Relaxed structures from a DFT study of interstitial Fe at the 30° Shockley partial in Si (Fd-3m)

They can include metastable forms and reference structures, such as a clean host or a free molecule. Learned potentials proposed many of the starting structures, and made any amorphous part.

The defect in the dipole's cell (FeSi576, net moment 2 μB), relaxed in r2SCAN:
577
Lattice="20.5541 -18.8822 0.9265 19.5229 18.8822 -0.7957 0 0 15.3992" pbc="T T T"
Si 11.99 9.02 -0.325
Si 27.566 9.828 -0.263
Si 16.502 5.885 -0.153
Si 25.384 6.672 -0.175
Si 25.362 9.021 -0.183
Si 14.238 9.78 -0.216
Si 14.274 12.14 -0.214
Si 16.552 3.53 -0.087
Si 23.229 3.531 -0.073
Si 23.174 5.884 -0.125
Si 18.727 6.666 -0.124
Si 18.707 9.023 -0.139
Si 20.931 9.807 -0.134
Si 20.938 12.164 -0.104
Si 16.501 12.959 -0.111
Si 23.157 12.95 -0.129
Si 23.191 15.306 -0.063
Si 21.021 2.741 -0.048
Si 16.555 15.324 -0.034
Si 18.801 16.107 -0.015
Si 12.379 -0.409 0.141
Si 18.917 -0.396 0.081
Si 14.552 0.389 0.067
Si 21.121 0.388 0.06
Si 25.758 -2.744 0.248
Si 12.421 -2.776 0.267
Si 28.083 -6.665 0.398
Si 10.287 -6.031 0.437
Si 10.283 -3.723 0.438
Si 30.306 -3.447 0.429
Si 30.317 -5.841 0.494
Si 8.047 -6.723 0.557
Si 5.875 -2.772 0.673
Si 32.575 -2.741 0.808
Si 5.948 -0.391 0.851
Si 3.783 0.408 0.945
Si 39.534 -0.407 1.077
Si 37.336 0.392 1.139
Si 4.059 2.763 1.166
Si 6.327 3.526 1.245
Si 32.841 -0.407 1.308
Si 6.37 5.889 1.319
Si 33.098 3.64 1.412
Si 33.129 5.974 1.476
Si 8.619 6.636 1.517
Si 28.701 6.722 1.61
Si 28.687 9.06 1.633
Si 10.862 9.811 1.575
Si 9.184 -0.622 1.719
Si 10.949 2.694 1.68
Si 30.903 2.88 1.657
Si 13.136 5.877 1.679
Si 26.506 5.899 1.738
Si 15.36 9.023 1.734
Si 13.173 3.515 1.761
Si 26.551 3.545 1.788
Si 19.844 5.881 1.81
Si 15.369 6.662 1.757
Si 22.061 6.665 1.801
Si 22.038 9.018 1.788
Si 17.59 9.808 1.783
Si 24.254 9.801 1.752
Si 24.253 12.15 1.777
Si 17.607 12.168 1.813
Si 19.836 12.955 1.831
Si 28.851 -0.37 1.942
Si 24.483 0.392 1.937
Si 17.682 2.743 1.861
Si 24.353 2.746 1.851
Si 19.899 3.527 1.867
Si 19.884 15.312 1.904
Si 22.11 16.107 1.887
Si 15.598 -0.398 2.041
Si 22.277 -0.398 1.975
Si 11.245 0.368 2.038
Si 17.804 0.391 2.003
Si 17.962 -16.116 2.097
Si 20.188 -15.317 2.083
Si 20.18 -3.532 2.112
Si 15.726 -2.751 2.128
Si 22.397 -2.75 2.116
Si 20.239 -12.959 2.153
Si 22.469 -12.176 2.169
Si 15.824 -12.146 2.206
Si 15.823 -9.799 2.231
Si 22.486 -9.816 2.197
Si 18.039 -9.019 2.194
Si 24.719 -9.038 2.243
Si 18.017 -6.667 2.18
Si 24.71 -6.675 2.22
Si 13.57 -5.901 2.244
Si 20.234 -5.886 2.169
Si 13.527 -3.549 2.193
Si 26.901 -3.523 2.215
Si 26.941 -5.887 2.296
Si 9.168 -2.881 2.33
Si 29.124 -2.7 2.293
Si 30.918 0.621 2.268
Si 29.188 -9.867 2.399
Si 11.386 -9.058 2.351
Si 11.374 -6.721 2.373
Si 31.42 -6.697 2.455
Si 6.941 -5.954 2.502
Si 6.959 -3.616 2.548
Si 33.667 -3.76 2.64
Si 33.697 -6.064 2.652
Si 7.253 0.366 2.7
Si 35.999 -2.776 2.825
Si 2.711 -0.406 2.863
Si 0.52 0.4 2.916
Fe 34 -1.593 3.002
Si 36.267 -0.404 3.069
Si 34.154 0.613 3.209
Si 7.474 2.706 3.153
Si 34.205 2.934 3.324
Si 32.025 6.728 3.429
Si 9.746 3.431 3.537
Si 29.792 3.724 3.547
Si 9.75 5.821 3.477
Si 29.786 6.032 3.548
Si 11.99 9.022 3.532
Si 11.987 6.643 3.578
Si 27.581 9.813 3.587
Si 14.318 2.736 3.728
Si 27.655 2.772 3.715
Si 16.496 5.881 3.699
Si 23.184 5.883 3.723
Si 18.722 6.665 3.727
Si 25.394 6.676 3.672
Si 18.707 9.022 3.711
Si 25.368 9.026 3.666
Si 14.234 9.793 3.654
Si 20.93 9.808 3.716
Si 14.268 12.158 3.697
Si 20.944 12.166 3.744
Si 16.502 12.957 3.742
Si 23.166 12.952 3.718
Si 27.707 0.404 3.837
Si 21.029 2.743 3.8
Si 16.545 3.524 3.766
Si 23.237 3.529 3.775
Si 16.544 15.319 3.819
Si 23.213 15.31 3.783
Si 18.785 16.108 3.843
Si 18.959 -0.394 3.918
Si 25.533 -0.395 3.909
Si 14.439 0.387 3.949
Si 21.164 0.39 3.897
Si 21.272 -16.114 4.001
Si 23.515 -15.32 4.024
Si 19.058 -2.747 4.026
Si 12.226 -0.427 4.048
Si 16.921 -15.276 4.052
Si 23.574 -12.961 4.097
Si 16.929 -12.926 4.116
Si 19.148 -12.154 4.088
Si 19.151 -9.801 4.116
Si 21.374 -9.025 4.119
Si 21.354 -6.67 4.103
Si 16.904 -5.887 4.106
Si 23.579 -5.893 4.13
Si 16.849 -3.536 4.053
Si 23.527 -3.537 4.064
Si 12.414 -2.772 4.124
Si 25.747 -2.743 4.103
Si 25.816 -12.187 4.161
Si 12.507 -9.824 4.247
Si 25.842 -9.819 4.182
Si 14.713 -9.022 4.167
Si 14.693 -6.674 4.157
Si 28.094 -6.658 4.247
Si 28.083 -9.04 4.297
Si 10.243 -5.91 4.295
Si 30.333 -5.838 4.345
Si 10.223 -3.55 4.302
Si 30.351 -3.446 4.273
Si 8.045 -6.723 4.409
Si 5.916 -2.791 4.516
Si 32.636 -2.73 4.631
Si 6.129 -0.429 4.638
Si 3.921 0.392 4.747
Si 30.953 0.607 4.717
Si 33.007 -0.401 5.04
Si 39.49 -0.406 4.963
Si 37.297 0.403 5.034
Si 4.081 2.757 5.005
Si 6.344 3.52 5.078
Si 6.384 5.889 5.16
Si 33.118 3.654 5.295
Si 33.136 5.984 5.34
Si 30.932 2.862 5.374
Si 8.63 6.646 5.362
Si 10.874 9.842 5.427
Si 10.921 2.68 5.545
Si 13.127 5.866 5.534
Si 28.696 6.727 5.51
Si 28.687 9.063 5.508
Si 13.158 3.499 5.616
Si 26.544 3.549 5.639
Si 26.501 5.901 5.595
Si 15.363 6.652 5.61
Si 22.063 6.664 5.646
Si 15.359 9.013 5.589
Si 22.037 9.017 5.636
Si 17.59 9.803 5.633
Si 24.253 9.799 5.601
Si 24.249 12.147 5.631
Si 28.996 -0.354 5.691
Si 17.687 2.744 5.708
Si 24.347 2.747 5.709
Si 19.902 3.528 5.714
Si 19.847 5.882 5.657
Si 17.612 12.163 5.661
Si 19.841 12.954 5.678
Si 19.894 15.313 5.746
Si 22.122 16.109 5.727
Si 15.633 -0.399 5.846
Si 17.83 0.393 5.823
Si 24.449 0.393 5.83
Si 20.183 -15.313 5.941
Si 22.252 -0.399 5.853
Si 17.956 -16.11 5.97
Si 20.237 -12.955 6.008
Si 22.467 -12.169 6.023
Si 22.488 -9.81 6.048
Si 18.041 -9.017 6.047
Si 18.015 -6.666 6.035
Si 20.233 -5.886 6.022
Si 13.533 -3.552 6.042
Si 20.177 -3.533 5.964
Si 15.731 -2.752 5.97
Si 22.393 -2.752 5.969
Si 11.088 0.349 5.988
Si 15.83 -12.141 6.058
Si 15.824 -9.794 6.084
Si 24.722 -9.031 6.095
Si 24.717 -6.667 6.069
Si 13.575 -5.904 6.087
Si 26.952 -5.876 6.143
Si 26.923 -3.508 6.059
Si 29.161 -2.688 6.125
Si 29.201 -9.853 6.249
Si 11.386 -9.061 6.178
Si 11.378 -6.725 6.175
Si 31.445 -6.656 6.312
Si 9.142 -2.871 6.308
Si 6.935 -5.957 6.357
Si 6.941 -3.62 6.427
Si 33.688 -5.89 6.517
Si 33.728 -3.516 6.588
Si 35.991 -2.761 6.675
Si 2.777 -0.404 6.66
Si 0.584 0.4 6.726
Si 7.088 0.396 6.653
Si 36.159 -0.399 6.943
Si 9.139 -0.619 6.963
Si 33.956 0.425 7.049
Si 7.446 2.725 7.022
Si 34.167 2.788 7.178
Si 9.745 5.83 7.33
Si 32.025 6.735 7.286
Si 9.731 3.442 7.392
Si 29.853 3.547 7.381
Si 29.831 5.909 7.389
Si 11.984 6.649 7.427
Si 11.992 9.029 7.378
Si 27.566 9.828 7.438
Si 16.503 5.883 7.549
Si 25.384 6.673 7.525
Si 25.362 9.022 7.517
Si 14.232 9.81 7.494
Si 14.258 12.18 7.514
Si 27.854 0.419 7.63
Si 14.332 2.735 7.574
Si 27.663 2.766 7.556
Si 16.553 3.528 7.614
Si 23.229 3.531 7.626
Si 23.174 5.884 7.574
Si 18.727 6.667 7.576
Si 18.708 9.023 7.562
Si 20.931 9.807 7.566
Si 20.939 12.164 7.596
Si 16.5 12.955 7.584
Si 23.158 12.95 7.57
Si 23.192 15.307 7.638
Si 25.64 -0.394 7.729
Si 21.021 2.741 7.652
Si 16.555 15.315 7.657
Si 18.799 16.108 7.685
Si 21.289 -16.113 7.844
Si 12.379 -0.409 7.841
Si 18.917 -0.397 7.779
Si 14.552 0.389 7.767
Si 21.122 0.388 7.758
Si 16.865 -15.304 7.909
Si 23.529 -15.321 7.865
Si 23.581 -12.962 7.941
Si 19.134 -12.167 7.941
Si 16.841 -3.533 7.905
Si 23.535 -3.533 7.91
Si 19.049 -2.749 7.877
Si 25.762 -2.744 7.947
Si 16.911 -12.948 7.971
Si 25.823 -12.192 8.006
Si 19.147 -9.81 7.967
Si 25.845 -9.822 8.029
Si 14.707 -9.025 8.02
Si 21.371 -9.028 7.97
Si 14.682 -6.676 8.011
Si 21.357 -6.671 7.952
Si 16.894 -5.887 7.958
Si 23.583 -5.89 7.978
Si 12.422 -2.776 7.967
Si 12.491 -9.804 8.102
Si 28.084 -9.039 8.146
Si 28.089 -6.658 8.099
Si 10.287 -6.031 8.138
Si 10.283 -3.723 8.138
Si 30.33 -3.441 8.137
Si 30.324 -5.833 8.199
Si 8.047 -6.723 8.258
Si 5.876 -2.772 8.374
Si 32.6 -2.714 8.522
Si 5.95 -0.391 8.551
Si 3.786 0.41 8.645
Si 39.551 -0.406 8.772
Si 37.361 0.399 8.828
Si 4.062 2.765 8.865
Si 6.331 3.531 8.944
Si 32.822 -0.374 8.983
Si 6.376 5.896 9.019
Si 33.116 3.613 9.141
Si 33.134 5.953 9.185
Si 8.625 6.648 9.217
Si 28.701 6.72 9.311
Si 28.687 9.059 9.333
Si 10.875 9.841 9.275
Si 9.184 -0.621 9.418
Si 10.949 2.695 9.38
Si 30.908 2.877 9.353
Si 13.136 5.879 9.378
Si 26.506 5.898 9.438
Si 15.358 9.028 9.431
Si 13.174 3.516 9.46
Si 26.55 3.545 9.487
Si 19.845 5.881 9.51
Si 15.368 6.666 9.455
Si 22.061 6.665 9.5
Si 22.038 9.018 9.488
Si 17.589 9.81 9.482
Si 24.254 9.801 9.451
Si 24.253 12.15 9.477
Si 17.606 12.17 9.512
Si 19.835 12.954 9.53
Si 28.832 -0.376 9.641
Si 24.481 0.392 9.636
Si 17.683 2.741 9.561
Si 24.352 2.746 9.551
Si 19.9 3.526 9.567
Si 19.884 15.312 9.603
Si 22.11 16.108 9.586
Si 15.598 -0.399 9.741
Si 22.275 -0.399 9.674
Si 11.245 0.369 9.737
Si 17.805 0.39 9.702
Si 17.964 -16.113 9.802
Si 20.189 -15.317 9.783
Si 20.179 -3.533 9.81
Si 15.726 -2.752 9.828
Si 22.396 -2.751 9.814
Si 20.239 -12.959 9.854
Si 15.821 -12.15 9.911
Si 22.469 -12.176 9.869
Si 15.822 -9.802 9.933
Si 22.486 -9.816 9.897
Si 18.038 -9.021 9.894
Si 24.719 -9.038 9.943
Si 18.016 -6.669 9.88
Si 24.709 -6.676 9.92
Si 13.57 -5.901 9.945
Si 20.234 -5.887 9.869
Si 13.527 -3.548 9.893
Si 26.903 -3.525 9.914
Si 26.94 -5.888 9.996
Si 9.169 -2.88 10.029
Si 29.128 -2.704 9.994
Si 30.893 0.616 9.963
Si 29.2 -9.851 10.099
Si 11.385 -9.056 10.055
Si 11.373 -6.719 10.075
Si 31.45 -6.658 10.158
Si 6.941 -5.954 10.202
Si 6.961 -3.615 10.248
Si 33.699 -5.904 10.357
Si 33.742 -3.537 10.432
Si 7.253 0.367 10.4
Si 36.011 -2.773 10.518
Si 2.714 -0.405 10.563
Si 0.524 0.4 10.617
Si 36.288 -0.418 10.745
Si 34.123 0.382 10.835
Si 7.475 2.707 10.852
Si 34.198 2.764 11.014
Si 32.027 6.72 11.129
Si 9.746 3.433 11.236
Si 29.793 3.719 11.245
Si 9.752 5.824 11.175
Si 29.788 6.028 11.246
Si 11.992 9.027 11.228
Si 11.987 6.647 11.275
Si 14.231 9.809 11.344
Si 27.581 9.813 11.286
Si 14.319 2.735 11.426
Si 27.654 2.77 11.413
Si 16.498 5.878 11.394
Si 23.184 5.883 11.422
Si 18.722 6.665 11.426
Si 25.394 6.676 11.371
Si 18.707 9.024 11.41
Si 25.368 9.026 11.365
Si 20.93 9.808 11.415
Si 14.254 12.178 11.367
Si 20.943 12.166 11.444
Si 16.494 12.955 11.441
Si 23.166 12.952 11.418
Si 27.697 0.403 11.537
Si 21.029 2.742 11.5
Si 16.546 3.522 11.463
Si 23.237 3.529 11.474
Si 16.543 15.315 11.521
Si 23.214 15.31 11.481
Si 18.784 16.107 11.543
Si 18.959 -0.395 11.618
Si 25.525 -0.398 11.61
Si 14.439 0.386 11.648
Si 21.164 0.39 11.598
Si 21.273 -16.114 11.701
Si 23.516 -15.32 11.724
Si 19.058 -2.748 11.726
Si 12.226 -0.427 11.747
Si 16.881 -15.312 11.751
Si 16.917 -12.955 11.815
Si 23.574 -12.961 11.797
Si 19.136 -12.169 11.788
Si 19.144 -9.813 11.816
Si 21.368 -9.031 11.818
Si 21.35 -6.675 11.803
Si 16.903 -5.888 11.806
Si 23.575 -5.897 11.829
Si 16.849 -3.536 11.752
Si 23.522 -3.54 11.761
Si 12.414 -2.772 11.824
Si 25.74 -2.746 11.799
Si 25.816 -12.187 11.861
Si 12.508 -9.83 11.948
Si 25.842 -9.819 11.881
Si 14.712 -9.023 11.867
Si 14.693 -6.675 11.858
Si 28.091 -6.66 11.947
Si 28.082 -9.04 11.996
Si 10.242 -5.908 11.995
Si 30.329 -5.841 12.043
Si 10.223 -3.548 12.002
Si 30.342 -3.452 11.983
Si 8.044 -6.723 12.109
Si 5.917 -2.79 12.215
Si 6.127 -0.429 12.339
Si 32.627 -2.736 12.355
Si 3.919 0.392 12.45
Si 30.935 0.61 12.418
Si 32.984 -0.407 12.733
Si 39.489 -0.407 12.662
Si 37.296 0.395 12.731
Si 4.08 2.756 12.705
Si 6.343 3.519 12.778
Si 6.383 5.887 12.86
Si 33.133 3.612 12.961
Si 33.14 5.952 13.029
Si 30.932 2.864 13.075
Si 8.629 6.644 13.062
Si 10.873 9.838 13.124
Si 10.921 2.68 13.244
Si 13.127 5.865 13.23
Si 28.697 6.726 13.208
Si 28.687 9.062 13.207
Si 13.158 3.498 13.314
Si 26.544 3.548 13.339
Si 26.501 5.901 13.295
Si 15.364 6.649 13.302
Si 22.063 6.664 13.346
Si 15.361 9.008 13.272
Si 22.037 9.017 13.336
Si 17.589 9.805 13.332
Si 24.252 9.799 13.3
Si 24.248 12.147 13.331
Si 28.985 -0.358 13.39
Si 17.687 2.745 13.407
Si 24.347 2.746 13.409
Si 19.902 3.528 13.413
Si 19.846 5.882 13.356
Si 17.609 12.166 13.361
Si 19.839 12.953 13.377
Si 19.894 15.312 13.445
Si 22.122 16.108 13.425
Si 15.633 -0.399 13.545
Si 17.83 0.393 13.523
Si 24.448 0.393 13.533
Si 20.179 -15.317 13.64
Si 22.251 -0.4 13.555
Si 17.951 -16.117 13.661
Si 20.233 -12.96 13.706
Si 22.463 -12.173 13.722
Si 22.485 -9.813 13.747
Si 18.038 -9.022 13.745
Si 18.014 -6.669 13.734
Si 20.231 -5.889 13.722
Si 13.534 -3.552 13.741
Si 20.176 -3.535 13.664
Si 15.731 -2.752 13.669
Si 22.392 -2.753 13.669
Si 11.088 0.349 13.687
Si 15.825 -12.15 13.753
Si 15.822 -9.802 13.782
Si 24.718 -9.034 13.794
Si 24.713 -6.671 13.769
Si 13.575 -5.903 13.786
Si 26.947 -5.88 13.842
Si 26.909 -3.512 13.755
Si 29.14 -2.692 13.823
Si 29.199 -9.856 13.947
Si 11.385 -9.059 13.874
Si 11.377 -6.724 13.873
Si 31.442 -6.662 14.01
Si 9.141 -2.871 14.008
Si 6.934 -5.957 14.056
Si 6.941 -3.62 14.127
Si 33.689 -5.906 14.209
Si 33.73 -3.539 14.297
Si 35.989 -2.766 14.382
Si 2.77 -0.405 14.362
Si 0.575 0.398 14.431
Si 7.088 0.394 14.353
Si 36.147 -0.403 14.641
Si 9.139 -0.619 14.663
Si 7.445 2.723 14.722
Si 33.94 0.402 14.756
Si 34.156 2.772 14.87
Si 9.742 5.826 15.029
Si 32.026 6.732 14.968
Si 9.73 3.439 15.092
Si 29.853 3.549 15.08
Si 29.831 5.911 15.088
Si 11.982 6.642 15.125
Si 27.858 0.421 15.334
Si 14.332 2.736 15.273
Si 27.663 2.767 15.256
Si 25.643 -0.393 15.431
Si 21.286 -16.115 15.543
Si 16.857 -15.316 15.604
Si 23.526 -15.324 15.564
Si 23.578 -12.964 15.64
Si 19.13 -12.172 15.639
Si 16.841 -3.534 15.604
Si 23.532 -3.533 15.61
Si 19.05 -2.749 15.577
Si 16.907 -12.957 15.665
Si 25.821 -12.195 15.705
Si 19.145 -9.814 15.666
Si 25.841 -9.826 15.728
Si 14.707 -9.026 15.716
Si 21.369 -9.03 15.669
Si 14.682 -6.677 15.709
Si 21.355 -6.672 15.652
Si 16.893 -5.887 15.657
Si 23.582 -5.891 15.678
Si 12.491 -9.806 15.794
Si 28.079 -9.046 15.844
